Relaxed crystal structures

CaCuBi (P63mc), relaxed in r2SCAN+rVV10:
{"group": "P6_3mc", "cell": {"a": 4.548, "c": 8.041}, "sites": [["Ca", "2a", 0, 0, 0], ["Cu", "2b", "1/3", "2/3", 0.2859], ["Bi", "2b", "1/3", "2/3", 0.7379]]}

CaCuBi (P63/mmc), no spin, relaxed in r2SCAN+rVV10:
{"group": "P6_3/mmc", "cell": {"a": 4.537, "c": 8.198}, "sites": [["Ca", "2a", 0, 0, 0], ["Cu", "2c", "1/3", "2/3", 0.25], ["Bi", "2d", "1/3", "2/3", 0.75]]}

Ca2ZnBi2 (Pmc21), relaxed in r2SCAN+rVV10:
{"group": "Pmc2_1", "cell": {"a": 4.592, "b": 8.103, "c": 7.748}, "sites": [["Ca", "2a", 0, 0.0251, -0.0041], ["Ca", "2b", 0.5, 0.4631, 0], ["Zn", "2a", 0, 0.3392, 0.3327], ["Bi", "2a", 0, 0.6627, 0.2186], ["Bi", "2b", 0.5, 0.1522, 0.2574]]}

LiCaBi (P63mc), relaxed in r2SCAN+rVV10:
{"group": "P6_3mc", "cell": {"a": 4.78, "c": 7.759}, "sites": [["Ca", "2a", 0, 0, 0], ["Li", "2b", "1/3", "2/3", 0.2828], ["Bi", "2b", "1/3", "2/3", 0.7316]]}

CaCuBi (P63mc), relaxed in HSE06:
{"group": "P6_3mc", "cell": {"a": 4.592, "c": 8.233}, "sites": [["Ca", "2a", 0, 0, 0], ["Cu", "2b", "1/3", "2/3", 0.2669], ["Bi", "2b", "1/3", "2/3", 0.744]]}

Ca2AuBi (Amm2), relaxed in r2SCAN+rVV10:
{"group": "Amm2", "cell": {"a": 4.638, "b": 4.197, "c": 11.611}, "sites": [["Ca", "2a", 0, 0, 0.145], ["Ca", "2b", 0.5, 0, 0.865], ["Au", "2a", 0, 0, 0.406], ["Bi", "2b", 0.5, 0, 0.5856]]}

Ca2AuBi (P21/m), relaxed in r2SCAN+rVV10:
{"group": "P2_1/m", "cell": {"a": 6.23, "b": 4.661, "c": 8.192, "beta": 109.67}, "sites": [["Ca", "2e", 0.2128, 0.25, 0.4418], ["Ca", "2e", 0.2247, 0.25, 0.9152], ["Au", "2e", 0.6908, 0.25, 0.3002], ["Bi", "2e", 0.6739, 0.25, 0.793]]}

CsPt3Bi3 (P-3m1), relaxed in r2SCAN+rVV10:
{"group": "P-3m1", "cell": {"a": 5.578, "c": 8.637}, "sites": [["Cs", "1b", 0, 0, 0.5], ["Pt", "3e", 0.5, 0, 0], ["Bi", "1a", 0, 0, 0], ["Bi", "2d", "1/3", "2/3", 0.259]]}

CsCaAu3Bi2 (P-3m1), relaxed in r2SCAN+rVV10:
{"group": "P-3m1", "cell": {"a": 5.933, "c": 8.46}, "sites": [["Cs", "1b", 0, 0, 0.5], ["Au", "3e", 0.5, 0, 0], ["Ca", "1a", 0, 0, 0], ["Bi", "2d", "1/3", "2/3", 0.2596]]}

Ca2AgBi (P21/m), relaxed in r2SCAN+rVV10:
{"group": "P2_1/m", "cell": {"a": 6.31, "b": 4.693, "c": 8.231, "beta": 109.59}, "sites": [["Ca", "2e", 0.2131, 0.25, 0.439], ["Ca", "2e", 0.2175, 0.25, 0.9159], ["Ag", "2e", 0.6732, 0.25, 0.2935], ["Bi", "2e", 0.6681, 0.25, 0.7926]]}
